Relaxed structures: P63/mmc Zr2N2S(0001) on I41/amd TaBO4(100)

6 cells of Zr2N2S(0001) on 2 of TaBO4(100), with [1-100] along [010]; the film is strained by +1.3% and −0.8% in the plane and −0.1% along its normal. The learned potential PET-MAD placed the film on the substrate, for up to three pairs of terminations. DFT then relaxed up to 6 Å on each side of the interface, with the rest of the substrate held and the rest of the film rigid, and the same atoms of each slab alone.

The interface (24 B, 48 N, 96 O, 24 S, 24 Ta and 48 Zr atoms), relaxed in r2SCAN+rVV10:
264
Lattice="0 6.2031 0 -10.9728 0 0 0 0 57.6" pbc="T T F"
O -5.777 0 7.131
O -0.29 0 7.131
O -6.567 3.1 7.13
O -1.08 3.1 7.13
O -7.854 1.083 8.082
O -2.368 1.083 8.082
O -9.975 2.015 8.079
O -4.489 2.015 8.079
B -5.508 3.099 8.087
B -0.021 3.099 8.087
O -9.976 4.185 8.077
O -4.489 4.185 8.077
O -7.853 5.117 8.081
O -2.366 5.117 8.081
B -6.835 6.201 8.089
B -1.348 6.201 8.089
Ta -8.14 3.101 8.262
Ta -2.653 3.101 8.262
Ta -9.689 6.201 8.263
Ta -4.203 6.201 8.263
O -6.396 3.1 9.363
O -0.909 3.1 9.363
O -5.947 6.202 9.362
O -0.46 6.202 9.362
O -8.626 3.103 10.215
O -3.14 3.103 10.215
O -9.203 6.202 10.216
O -3.717 6.202 10.216
Ta -5.496 0 11.331
Ta -0.01 0 11.331
O -7.279 1.11 11.339
O -1.793 1.11 11.339
O -10.55 1.991 11.341
O -5.064 1.991 11.341
B -9.596 3.101 11.335
Ta -6.847 3.101 11.331
B -4.11 3.101 11.335
Ta -1.361 3.101 11.331
O -10.551 4.211 11.34
O -5.064 4.211 11.34
O -7.28 5.092 11.34
O -1.793 5.092 11.34
B -8.233 6.202 11.335
B -2.747 6.202 11.335
O -9.191 0 12.443
O -3.704 0 12.443
O -8.64 3.102 12.443
O -3.154 3.102 12.443
O -5.897 0 13.323
O -0.411 0 13.323
O -6.447 3.102 13.323
O -0.961 3.102 13.323
Ta -9.601 0 14.434
B -6.858 0 14.434
Ta -4.115 0 14.434
B -1.372 0 14.434
O -7.819 1.111 14.434
O -2.333 1.111 14.434
O -10.012 1.991 14.434
O -4.526 1.991 14.434
Ta -8.23 3.102 14.434
B -5.486 3.102 14.434
Ta -2.743 3.102 14.434
B 0 3.102 14.434
O -10.012 4.212 14.434
O -4.526 4.212 14.434
O -7.819 5.093 14.434
O -2.333 5.093 14.434
O -5.897 0 15.544
O -0.411 0 15.544
O -6.447 3.102 15.544
O -0.961 3.102 15.544
O -9.191 0 16.425
O -3.704 0 16.425
O -8.64 3.102 16.425
O -3.154 3.102 16.425
B -8.23 0 17.535
Ta -5.486 0 17.535
B -2.743 0 17.535
Ta 0 0 17.535
O -7.269 1.111 17.535
O -1.782 1.111 17.535
O -10.562 1.991 17.535
O -5.076 1.991 17.535
B -9.601 3.102 17.535
Ta -6.858 3.102 17.535
B -4.115 3.102 17.535
Ta -1.372 3.102 17.535
O -10.562 4.212 17.535
O -5.076 4.212 17.535
O -7.269 5.093 17.535
O -1.782 5.093 17.535
O -9.191 0 18.646
O -3.704 0 18.646
O -8.64 3.102 18.646
O -3.154 3.102 18.646
O -5.897 0 19.526
O -0.411 0 19.526
O -6.447 3.102 19.526
O -0.961 3.102 19.526
B -6.88 0.01 20.602
Ta -4.081 0.003 20.599
O -7.821 1.117 20.642
O -2.322 1.104 20.642
O -10.026 1.986 20.618
Ta -8.264 3.105 20.599
B -5.464 3.112 20.6
O -10.022 4.205 20.643
O -4.524 4.218 20.641
O -2.318 5.088 20.619
Ta -9.634 0.002 20.685
O -4.519 2.001 20.652
Ta -2.71 3.104 20.684
B -0.026 3.091 20.669
O -7.826 5.103 20.654
B -1.345 6.193 20.669
O -5.871 0.044 21.714
O -6.473 3.145 21.713
O -0.96 3.07 21.782
O -0.41 6.172 21.781
O -8.68 3.032 22.575
O -3.665 6.135 22.574
O -9.193 0.06 22.7
O -3.151 3.161 22.695
Ta -5.47 0.075 23.607
O -5.157 2.068 23.57
Ta -6.874 3.177 23.605
O -7.187 5.17 23.57
B -2.766 0.035 23.748
O -1.741 1.081 23.748
B -9.577 3.138 23.751
B -4.126 3.093 23.775
O -10.603 4.182 23.75
B -8.218 6.195 23.782
O -7.247 1.146 23.933
O -5.095 4.247 23.927
O -10.472 1.975 23.983
Ta -1.414 3.059 23.962
O -1.871 5.075 23.974
Ta -10.93 6.161 23.964
O -3.838 0.32 24.714
O -8.503 3.425 24.713
O -3.29 2.907 24.924
O -9.052 6.005 24.931
N -1.066 2.945 25.981
N -0.314 6.055 25.976
N -5.449 2.355 26.449
N -6.866 5.457 26.438
Zr -3.612 1.453 26.577
Zr -8.696 4.547 26.588
N -8.824 2.421 26.805
N -3.497 5.527 26.807
Zr -10.704 1.669 26.978
Zr -1.623 4.772 26.985
Zr -7.124 1.334 27.142
Zr -5.193 4.437 27.143
S -8.95 0.215 28.768
S -1.532 0.486 28.81
S -3.374 3.321 28.776
S -10.792 3.585 28.806
S -5.273 0.357 28.918
S -7.053 3.462 28.912
Zr -10.744 1.383 30.733
Zr -7.064 1.382 30.749
Zr -3.418 1.379 30.717
Zr -8.909 4.48 30.717
Zr -5.262 4.485 30.749
Zr -1.583 4.484 30.733
N -8.917 2.39 31.151
N -5.237 2.406 31.188
N -1.588 2.412 31.178
N -10.738 5.513 31.178
N -7.091 5.507 31.188
N -3.409 5.493 31.152
N -10.735 1.396 32.912
N -7.078 1.396 32.912
N -3.42 1.396 32.912
N -8.906 4.498 32.912
N -5.249 4.498 32.912
N -1.591 4.498 32.912
Zr -8.906 2.416 33.354
Zr -5.249 2.416 33.354
Zr -1.591 2.416 33.354
Zr -10.735 5.517 33.354
Zr -7.078 5.517 33.354
Zr -3.42 5.517 33.354
S -8.907 0.358 35.249
S -5.249 0.358 35.249
S -1.591 0.358 35.249
S -10.736 3.459 35.249
S -7.078 3.459 35.249
S -3.42 3.459 35.249
Zr -8.907 2.416 37.145
Zr -5.249 2.416 37.145
Zr -1.591 2.416 37.145
Zr -10.735 5.517 37.145
Zr -7.078 5.517 37.145
Zr -3.42 5.517 37.145
N -10.735 1.396 37.587
N -7.078 1.396 37.587
N -3.42 1.396 37.587
N -8.907 4.498 37.587
N -5.249 4.498 37.587
N -1.591 4.498 37.587
N -8.907 2.403 39.328
N -5.249 2.403 39.328
N -1.591 2.403 39.328
N -10.735 5.504 39.328
N -7.078 5.504 39.328
N -3.42 5.504 39.328
Zr -10.736 1.383 39.771
Zr -7.078 1.383 39.771
Zr -3.42 1.383 39.771
Zr -8.907 4.485 39.771
Zr -5.249 4.485 39.771
Zr -1.591 4.485 39.771
S -8.906 0.34 41.666
S -5.249 0.34 41.666
S -1.591 0.34 41.666
S -10.735 3.442 41.666
S -7.078 3.442 41.666
S -3.42 3.442 41.666
Zr -10.735 1.384 43.562
Zr -7.078 1.384 43.562
Zr -3.42 1.384 43.562
Zr -8.907 4.485 43.562
Zr -5.249 4.485 43.562
Zr -1.591 4.485 43.562
N -8.906 2.403 44.004
N -5.249 2.403 44.004
N -1.591 2.403 44.004
N -10.735 5.505 44.004
N -7.078 5.505 44.004
N -3.42 5.505 44.004
N -10.735 1.396 45.745
N -7.078 1.396 45.745
N -3.42 1.396 45.745
N -8.906 4.498 45.745
N -5.249 4.498 45.745
N -1.591 4.498 45.745
Zr -8.909 2.416 46.177
Zr -5.251 2.416 46.177
Zr -1.593 2.416 46.177
Zr -10.737 5.518 46.177
Zr -7.08 5.518 46.177
Zr -3.422 5.518 46.177
S -8.907 0.359 48.072
S -5.25 0.359 48.072
S -1.592 0.359 48.072
S -10.736 3.46 48.072
S -7.079 3.46 48.072
S -3.421 3.46 48.072
Zr -8.905 2.424 49.943
Zr -5.248 2.424 49.943
Zr -1.59 2.424 49.943
Zr -10.734 5.526 49.943
Zr -7.077 5.526 49.943
Zr -3.419 5.526 49.943
N -10.734 1.4 50.477
N -7.077 1.4 50.477
N -3.419 1.4 50.477
N -8.906 4.502 50.477
N -5.248 4.502 50.477
N -1.59 4.502 50.477

The strained slab of P63/mmc Zr2N2S(0001) alone (48 N, 24 S and 48 Zr atoms), relaxed in r2SCAN+rVV10:
120
Lattice="0 6.2031 0 -10.9728 0 0 0 0 38.4" pbc="T T F"
N -8.904 2.389 7.191
N -5.245 2.389 7.191
N -1.589 2.389 7.191
N -10.732 5.491 7.191
N -7.075 5.491 7.191
N -3.417 5.491 7.191
Zr -10.731 1.361 7.706
Zr -7.074 1.361 7.706
Zr -3.416 1.362 7.706
Zr -8.903 4.463 7.706
Zr -5.245 4.463 7.706
Zr -1.588 4.463 7.706
S -8.904 0.325 9.583
S -5.247 0.326 9.583
S -1.589 0.325 9.583
S -10.733 3.427 9.583
S -7.075 3.427 9.583
S -3.418 3.427 9.583
Zr -10.734 1.368 11.474
Zr -7.076 1.368 11.474
Zr -3.419 1.368 11.474
Zr -8.905 4.47 11.474
Zr -5.248 4.47 11.474
Zr -1.59 4.47 11.474
N -8.905 2.388 11.916
N -5.247 2.388 11.916
N -1.59 2.388 11.916
N -10.734 5.49 11.916
N -7.076 5.49 11.916
N -3.419 5.49 11.916
N -10.734 1.382 13.652
N -7.077 1.382 13.652
N -3.419 1.382 13.652
N -8.905 4.483 13.652
N -5.248 4.483 13.652
N -1.59 4.483 13.652
Zr -8.905 2.401 14.094
Zr -5.248 2.401 14.094
Zr -1.59 2.401 14.094
Zr -10.734 5.503 14.094
Zr -7.077 5.503 14.094
Zr -3.419 5.503 14.094
S -8.906 0.343 15.99
S -5.248 0.343 15.99
S -1.591 0.343 15.99
S -10.735 3.445 15.99
S -7.077 3.445 15.99
S -3.419 3.445 15.99
Zr -8.906 2.401 17.885
Zr -5.248 2.401 17.885
Zr -1.59 2.401 17.885
Zr -10.735 5.503 17.885
Zr -7.077 5.503 17.885
Zr -3.419 5.503 17.885
N -10.735 1.381 18.328
N -7.077 1.381 18.328
N -3.419 1.381 18.328
N -8.906 4.483 18.328
N -5.248 4.483 18.328
N -1.59 4.483 18.328
N -8.906 2.388 20.069
N -5.248 2.388 20.069
N -1.59 2.388 20.069
N -10.735 5.49 20.069
N -7.077 5.49 20.069
N -3.419 5.49 20.069
Zr -10.735 1.369 20.511
Zr -7.077 1.369 20.511
Zr -3.419 1.369 20.511
Zr -8.906 4.47 20.511
Zr -5.248 4.47 20.511
Zr -1.591 4.47 20.511
S -8.906 0.326 22.407
S -5.248 0.326 22.407
S -1.59 0.326 22.407
S -10.734 3.427 22.407
S -7.077 3.427 22.407
S -3.419 3.427 22.407
Zr -10.735 1.369 24.302
Zr -7.077 1.369 24.302
Zr -3.419 1.369 24.302
Zr -8.906 4.471 24.302
Zr -5.248 4.471 24.302
Zr -1.59 4.471 24.302
N -8.906 2.389 24.744
N -5.248 2.389 24.744
N -1.59 2.389 24.744
N -10.734 5.49 24.744
N -7.077 5.49 24.744
N -3.419 5.49 24.744
N -10.734 1.382 26.486
N -7.077 1.382 26.486
N -3.419 1.382 26.486
N -8.905 4.483 26.486
N -5.248 4.483 26.486
N -1.59 4.483 26.486
Zr -8.908 2.401 26.918
Zr -5.25 2.401 26.918
Zr -1.592 2.401 26.918
Zr -10.736 5.503 26.918
Zr -7.079 5.503 26.918
Zr -3.421 5.503 26.918
S -8.906 0.344 28.812
S -5.249 0.344 28.812
S -1.591 0.344 28.812
S -10.735 3.446 28.812
S -7.078 3.446 28.812
S -3.42 3.446 28.812
Zr -8.904 2.41 30.683
Zr -5.247 2.41 30.683
Zr -1.589 2.41 30.683
Zr -10.733 5.511 30.683
Zr -7.076 5.511 30.683
Zr -3.418 5.511 30.683
N -10.733 1.386 31.218
N -7.076 1.386 31.218
N -3.418 1.386 31.218
N -8.905 4.487 31.218
N -5.247 4.487 31.218
N -1.589 4.487 31.218
